Relaxed surfaces of ZnBe2Se3 (P3m1)

Miller indices refer to the conventional cell with roughly a = 3.8 Å, c = 9.3 Å. A slab's termination, or an adsorbate's site, needn't be the most stable one. Unless it was free, the lattice is the bulk crystal's, which may come from another functional.

A (11-20) slab (12 Be, 18 Se and 6 Zn atoms), relaxed in r2SCAN:
36
Lattice="6.53 0 0 0 9.2755 0 0 0 23.3652" pbc="T T F"
Se 1.046 8.237 6.56
Se 3.289 2.468 6.981
Se 5.465 5.348 7.009
Zn 2.987 0.121 7.252
Be 0.858 6.263 7.448
Be 5.219 3.286 7.551
Zn 0.099 9.16 8.604
Be 2.241 3.107 8.843
Be 4.408 6.057 8.845
Se 4.402 8.279 8.797
Se 0.089 2.336 8.915
Se 2.227 5.357 8.906
Se 3.326 2.397 10.741
Se 5.487 5.348 10.749
Se 1.123 8.291 10.656
Be 5.502 3.094 10.784
Be 1.135 6.065 10.772
Zn 3.342 9.227 10.764
Se 0.061 2.397 12.624
Be 2.237 3.094 12.581
Se 2.222 5.348 12.616
Be 4.4 6.065 12.593
Zn 0.077 9.227 12.601
Se 4.388 8.291 12.709
Se 3.354 2.336 14.45
Be 5.506 3.107 14.522
Se 5.492 5.357 14.46
Be 1.143 6.057 14.52
Se 1.137 8.279 14.568
Zn 3.364 9.16 14.761
Be 1.954 3.286 15.815
Be 4.123 6.263 15.917
Zn 6.252 0.121 16.113
Se 0.024 2.468 16.384
Se 2.2 5.348 16.356
Se 4.311 8.237 16.805

A (01-14) slab (12 Be, 18 Se and 6 Zn atoms), relaxed in r2SCAN with the first 12 atoms held:
36
Lattice="3.7701 0 0 0 16.0187 0 0 0 23.6503" pbc="T T F"
Zn 1.885 2.66 10.843
Se 0 6.73 10.751
Be 1.885 8.027 10.805
Se 0 11.981 10.875
Be 1.885 13.279 10.927
Se 0 1.207 11.009
Se 1.885 9.392 12.642
Zn 0 5.322 12.734
Be 0 10.689 12.695
Se 1.885 14.643 12.766
Be 0 15.941 12.818
Se 1.885 3.869 12.899
Se 0 11.498 6.917
Se 0 1.51 6.992
Se 0 6.758 7.061
Zn 1.885 12.753 7.476
Be 1.885 2.469 7.553
Be 1.885 7.728 7.607
Se 1.885 4.171 8.897
Be 0 5.455 8.871
Zn 0 16.016 8.892
Se 1.885 9.358 9.048
Be 0 10.626 8.97
Se 1.885 14.514 9.04
Se 0 12.073 14.469
Be 1.885 13.339 14.589
Se 0 1.244 14.655
Be 1.885 2.542 14.735
Se 0 6.615 14.817
Zn 1.885 8.137 14.835
Be 0 15.54 15.982
Be 0 4.841 16.055
Zn 0 10.484 16.234
Se 1.885 3.828 16.546
Se 1.885 14.539 16.47
Se 1.885 9.321 16.97

A (01-13) slab (10 Be, 15 Se and 5 Zn atoms), relaxed in r2SCAN with the first 10 atoms held:
30
Lattice="3.7701 0 0 -1.885 13.4899 0 0 0 24.5408" pbc="T T F"
Se 1.885 4.04 10.601
Be 0 5.317 10.836
Se 1.885 9.222 11.46
Be 0 10.501 11.693
Se 0 0.907 12.327
Zn 1.885 2.368 12.367
Se 0 6.411 12.846
Be 1.885 7.687 13.081
Se 0 11.593 13.705
Be 1.885 12.871 13.938
Se 1.885 4.572 6.97
Se 1.885 9.339 7.494
Be 0 5.411 7.634
Zn 0 10.497 8.243
Se 0 1.725 8.286
Be 1.885 2.91 8.508
Se 0 6.878 9.288
Be 1.885 8.124 9.341
Zn 0 0.071 9.945
Se 0 12.013 10.054
Se 1.885 3.38 14.656
Zn 0 4.931 14.831
Se 1.885 8.816 15.053
Be 0 10.044 15.304
Be 1.885 1.546 15.657
Se 0 0.461 16.025
Zn 1.885 7.005 16.58
Be 1.885 11.994 17.021
Se 0 5.746 17.145
Se 0 10.982 17.375
